Relaxed structures from a DFT study of Ti on Si's site next to interstitial N in SiC (P63mc); 4H polytype

They can include metastable forms, forms that only their symmetry keeps from distorting, and reference structures, such as a clean host or a free molecule. Many lattices were held, and may come from another functional. Learned potentials proposed many of the starting structures, and made any amorphous part.

A supercell with the defect (48 C, 1 N, 47 Si and 1 Ti atoms, charge -1), relaxed in r2SCAN:
97
Lattice="9.2337 5.3311 0 -9.2337 5.3311 0 0 5.3311 10.0772" pbc="T T T"
Si -1.537 2.675 -0.001
Si 1.535 2.67 0.015
Si -6.159 5.315 0.01
Si -0.002 5.34 0.009
Si 6.156 5.331 -0.001
Si -4.617 7.993 0
Si -1.534 8.004 0.005
Si -0.003 10.662 0.013
C 4.725 8.049 1.714
C 3.073 5.321 1.827
C 1.517 7.996 1.823
C -1.518 2.671 1.88
C 1.547 2.669 1.901
C -6.164 5.322 1.893
C -3.051 5.345 1.878
C 0.008 5.338 1.9
C 6.151 5.329 1.885
C -4.616 8.004 1.899
C -1.526 8.002 1.894
C 0.004 10.655 1.903
Si 3.149 7.151 2.166
Si 0.011 1.775 2.526
Si -1.529 4.445 2.521
Si -4.599 4.454 2.49
Si 1.55 4.453 2.526
Si 4.602 4.465 2.524
Si -6.152 7.104 2.526
Si -3.069 7.118 2.522
Si 0.014 7.111 2.529
Si 6.177 7.111 2.493
Si 1.55 9.743 2.529
Si -1.54 9.775 2.527
N 3.513 7.379 3.731
C 6.315 7.047 4.346
C 4.647 9.944 4.347
C -1.529 4.444 4.413
C 1.522 4.407 4.424
C -6.164 7.118 4.419
C -3.07 7.141 4.416
C -0.035 7.107 4.423
C 1.542 9.738 4.43
C -4.64 9.792 4.426
C -1.535 9.759 4.418
C 0.029 12.421 4.418
C 2.88 6.996 4.894
Si 0.001 5.332 5.038
Si -3.06 5.366 5.029
Si -7.696 7.98 5.039
Si -4.623 8.003 5.033
Si -1.548 8.001 5.039
Ti 4.664 8.025 4.988
Si 7.73 7.989 5.03
Si 0 10.649 5.038
Si -3.071 10.669 5.024
Si 3.084 10.666 5.023
Si 3.032 5.237 5.175
Si 1.43 8.001 5.182
C -0.004 5.332 6.929
C -4.623 7.99 6.923
C -1.545 7.996 6.925
C 3.072 10.645 6.918
C -3.089 10.673 6.915
C -0.015 10.655 6.929
C 6.162 10.658 6.921
C -1.542 13.33 6.922
C 1.529 13.313 6.928
C 1.473 8.007 7.04
C -6.177 10.605 7.035
C 4.612 7.989 7.078
Si -3.075 8.897 7.526
Si 1.529 11.536 7.544
Si 4.617 11.535 7.534
Si -0.01 14.217 7.547
Si -1.545 6.221 7.559
Si 1.521 6.212 7.6
Si -6.169 8.851 7.59
Si -0.035 8.897 7.608
Si 3.069 8.862 7.576
Si 6.148 8.88 7.578
Si -4.635 11.551 7.586
Si -1.548 11.558 7.551
C -3.042 8.91 9.394
C 1.532 11.545 9.433
C 4.622 11.543 9.421
C -1.535 11.565 9.448
C -0.01 14.228 9.434
C -1.538 6.226 9.458
C 1.531 6.218 9.485
C -6.158 8.863 9.458
C -0.011 8.901 9.485
C 3.066 8.877 9.464
C 6.168 8.892 9.475
C -4.616 11.532 9.485
Si -4.562 8.016 9.98
Si 3.075 10.641 10.032
Si 1.515 13.328 10.035
Si -3.066 10.666 10.073

A supercell with the defect (48 C, 1 N, 47 Si and 1 Ti atoms, charge -1), relaxed in HSE06:
97
Lattice="9.2337 5.3311 0 -9.2337 5.3311 0 0 5.3311 10.0772" pbc="T T T"
Si -1.537 2.675 -0.001
Si 1.534 2.67 0.015
Si -6.159 5.315 0.009
Si -0.003 5.341 0.009
Si 6.156 5.331 -0.001
Si -4.617 7.994 -0.001
Si -1.534 8.004 0.005
Si -0.003 10.662 0.013
C 4.725 8.049 1.713
C 3.073 5.321 1.826
C 1.517 7.995 1.823
C -1.518 2.671 1.881
C 1.546 2.669 1.901
C -6.164 5.322 1.893
C -3.052 5.345 1.878
C 0.008 5.338 1.901
C 6.151 5.329 1.886
C -4.616 8.004 1.899
C -1.526 8.001 1.895
C 0.004 10.654 1.903
Si 3.15 7.152 2.166
Si 0.011 1.774 2.526
Si -1.53 4.444 2.521
Si -4.6 4.452 2.49
Si 1.55 4.452 2.526
Si 4.602 4.465 2.524
Si -6.152 7.103 2.526
Si -3.069 7.117 2.522
Si 0.013 7.111 2.529
Si 6.175 7.111 2.493
Si 1.55 9.743 2.529
Si -1.54 9.775 2.527
N 3.516 7.38 3.732
C 6.311 7.05 4.348
C 4.647 9.94 4.349
C -1.528 4.444 4.414
C 1.522 4.407 4.424
C -6.164 7.118 4.419
C -3.07 7.141 4.416
C -0.034 7.107 4.423
C 1.541 9.739 4.43
C -4.639 9.792 4.426
C -1.534 9.759 4.419
C 0.029 12.421 4.419
C 2.885 6.999 4.892
Si 0.002 5.332 5.038
Si -3.06 5.366 5.028
Si -7.696 7.98 5.038
Si -4.623 8.002 5.032
Si -1.547 8.001 5.038
Ti 4.659 8.022 4.988
Si 7.731 7.989 5.03
Si -0.001 10.649 5.038
Si -3.07 10.669 5.023
Si 3.083 10.666 5.023
Si 3.033 5.237 5.175
Si 1.43 8.002 5.182
C -0.004 5.332 6.929
C -4.623 7.99 6.924
C -1.545 7.996 6.925
C 3.071 10.645 6.918
C -3.089 10.673 6.915
C -0.015 10.655 6.929
C 6.162 10.658 6.921
C -1.542 13.33 6.922
C 1.529 13.314 6.928
C 1.472 8.007 7.04
C -6.177 10.605 7.036
C 4.612 7.989 7.076
Si -3.074 8.897 7.525
Si 1.529 11.536 7.544
Si 4.617 11.534 7.534
Si -0.01 14.217 7.547
Si -1.545 6.221 7.559
Si 1.521 6.212 7.6
Si -6.169 8.851 7.59
Si -0.035 8.898 7.608
Si 3.068 8.862 7.576
Si 6.149 8.881 7.58
Si -4.635 11.55 7.586
Si -1.548 11.559 7.551
C -3.042 8.91 9.393
C 1.531 11.545 9.434
C 4.622 11.544 9.421
C -1.535 11.565 9.449
C -0.01 14.228 9.434
C -1.538 6.226 9.458
C 1.531 6.218 9.485
C -6.158 8.863 9.459
C -0.012 8.901 9.485
C 3.066 8.877 9.463
C 6.169 8.892 9.475
C -4.616 11.532 9.485
Si -4.562 8.016 9.978
Si 3.075 10.642 10.032
Si 1.515 13.328 10.035
Si -3.066 10.666 10.073

A supercell with the defect (48 C, 1 N, 47 Si and 1 Ti atoms, charge -1), relaxed in PBEsol:
97
Lattice="9.2337 5.3311 0 -9.2337 5.3311 0 0 5.3311 10.0772" pbc="T T T"
Si -1.539 2.675 0.001
Si 1.534 2.669 0.015
Si -6.159 5.314 0.01
Si -0.004 5.341 0.011
Si 6.155 5.331 0
Si -1.534 8.004 0.005
Si -0.003 10.662 0.015
C 4.728 8.05 1.711
C 3.072 5.319 1.828
C 1.514 7.995 1.825
C -1.52 2.67 1.883
C 1.546 2.668 1.901
C -6.165 5.32 1.894
C -3.053 5.344 1.879
C 0.007 5.338 1.902
C 6.149 5.329 1.887
C -4.617 8.003 1.898
C -1.527 8.001 1.895
C 0.004 10.654 1.904
Si 3.149 7.151 2.155
Si 0.01 1.774 2.527
Si -4.6 4.448 2.491
Si -1.53 4.443 2.522
Si 1.549 4.451 2.526
Si 4.602 4.464 2.525
Si -6.152 7.102 2.526
Si -3.07 7.117 2.522
Si 0.012 7.11 2.53
Si 6.172 7.111 2.495
Si 1.55 9.742 2.531
Si -1.541 9.776 2.528
N 3.522 7.386 3.734
C 6.314 7.05 4.348
C 4.649 9.943 4.349
C -1.527 4.445 4.414
C 1.522 4.407 4.423
C -6.164 7.117 4.419
C -3.07 7.142 4.415
C -0.033 7.107 4.421
C 1.541 9.738 4.43
C -4.639 9.792 4.424
C -1.536 9.76 4.419
C 0.029 12.42 4.418
C 2.891 7.002 4.895
Si 0.004 5.333 5.038
Si -3.056 5.367 5.031
Si -7.695 7.98 5.039
Si -4.624 8.002 5.032
Si -1.547 8.002 5.039
Ti 4.677 8.032 4.991
Si 7.732 7.992 5.032
Si -0.001 10.649 5.038
Si -3.073 10.67 5.024
Si 3.082 10.664 5.024
Si 3.035 5.234 5.174
Si 1.428 8.004 5.183
C -0.004 5.333 6.929
C -4.623 7.99 6.923
C -1.544 7.995 6.925
C 3.07 10.645 6.918
C -3.09 10.674 6.914
C -0.016 10.655 6.928
C 6.164 10.659 6.922
C -1.541 13.33 6.922
C 1.528 13.313 6.928
C 1.472 8.007 7.042
C -6.177 10.605 7.037
C 4.612 7.989 7.07
Si -3.074 8.897 7.523
Si 1.528 11.536 7.543
Si 4.616 11.534 7.532
Si -0.01 14.218 7.547
Si -1.544 6.222 7.56
Si 1.521 6.212 7.6
Si -6.17 8.849 7.59
Si -0.038 8.899 7.61
Si 3.067 8.862 7.572
Si 6.15 8.882 7.577
Si -4.635 11.549 7.583
Si -1.549 11.559 7.551
C -3.04 8.911 9.391
C 1.531 11.545 9.434
C 4.621 11.543 9.42
C -1.536 11.565 9.448
C -0.011 14.229 9.433
C -1.538 6.226 9.459
C 1.532 6.217 9.485
C -6.159 8.861 9.46
C -0.012 8.901 9.487
C 3.066 8.876 9.461
C 6.168 8.892 9.474
C -4.617 11.531 9.484
Si -4.561 8.015 9.973
Si 3.074 10.642 10.03
Si 1.514 13.328 10.034
Si -3.066 10.666 10.073
Si -4.617 13.324 10.075

A supercell with the defect (48 C, 1 N, 47 Si and 1 Ti atoms, charge -1), relaxed in RPBE:
97
Lattice="9.2337 5.3311 0 -9.2337 5.3311 0 0 5.3311 10.0772" pbc="T T T"
Si -1.538 2.675 0
Si 1.534 2.669 0.015
Si -6.16 5.314 0.009
Si -0.004 5.341 0.01
Si 6.155 5.331 0
Si -1.534 8.004 0.005
Si -0.004 10.662 0.014
C 4.729 8.051 1.711
C 3.072 5.318 1.827
C 1.513 7.995 1.823
C -1.519 2.67 1.882
C 1.546 2.668 1.901
C -6.165 5.321 1.893
C -3.052 5.344 1.879
C 0.007 5.338 1.902
C 6.149 5.329 1.886
C -4.617 8.003 1.898
C -1.527 8.001 1.895
C 0.004 10.654 1.904
Si 3.149 7.151 2.153
Si 0.01 1.774 2.527
Si -1.53 4.443 2.522
Si -4.6 4.451 2.49
Si 1.549 4.451 2.526
Si 4.602 4.464 2.525
Si -6.152 7.102 2.526
Si -3.07 7.117 2.521
Si 0.012 7.11 2.529
Si 6.174 7.111 2.494
Si 1.55 9.742 2.53
Si -1.541 9.775 2.528
N 3.518 7.385 3.731
C 6.318 7.046 4.346
C 4.648 9.948 4.347
C -1.528 4.444 4.414
C 1.523 4.408 4.422
C -6.164 7.119 4.418
C -3.07 7.143 4.415
C -0.033 7.107 4.421
C 1.542 9.738 4.43
C -4.639 9.792 4.424
C -1.535 9.759 4.418
C 0.03 12.42 4.418
C 2.885 7 4.9
Si 0.004 5.333 5.037
Si -3.056 5.369 5.029
Si -7.695 7.981 5.038
Si -4.623 8.003 5.032
Si -1.546 8.002 5.038
Ti 4.676 8.031 4.996
Si 7.734 7.991 5.031
Si -0.001 10.649 5.038
Si -3.071 10.668 5.024
Si 3.082 10.666 5.023
Si 3.035 5.233 5.176
Si 1.426 8.005 5.185
C -0.004 5.332 6.928
C -4.623 7.99 6.923
C -1.545 7.995 6.925
C 3.07 10.644 6.917
C -3.09 10.674 6.914
C -0.016 10.655 6.928
C 6.163 10.658 6.921
C -1.542 13.33 6.922
C 1.528 13.313 6.928
C 1.471 8.008 7.044
C -6.177 10.604 7.039
C 4.612 7.989 7.08
Si -3.075 8.897 7.523
Si 1.528 11.536 7.543
Si 4.616 11.533 7.532
Si -0.01 14.217 7.546
Si -1.544 6.222 7.56
Si 1.521 6.212 7.601
Si -6.17 8.848 7.59
Si -0.038 8.899 7.61
Si 3.067 8.862 7.575
Si 6.151 8.882 7.58
Si -4.635 11.549 7.586
Si -1.549 11.559 7.55
C -3.04 8.911 9.391
C 1.531 11.545 9.433
C 4.621 11.542 9.42
C -1.536 11.565 9.448
C -0.011 14.229 9.433
C -1.538 6.226 9.458
C 1.531 6.217 9.485
C -6.159 8.861 9.46
C -0.012 8.901 9.487
C 3.065 8.876 9.463
C 6.169 8.892 9.476
C -4.617 11.53 9.486
Si -4.562 8.015 9.973
Si 3.074 10.642 10.03
Si 1.513 13.328 10.033
Si -3.065 10.666 10.073
Si -4.617 13.324 10.075
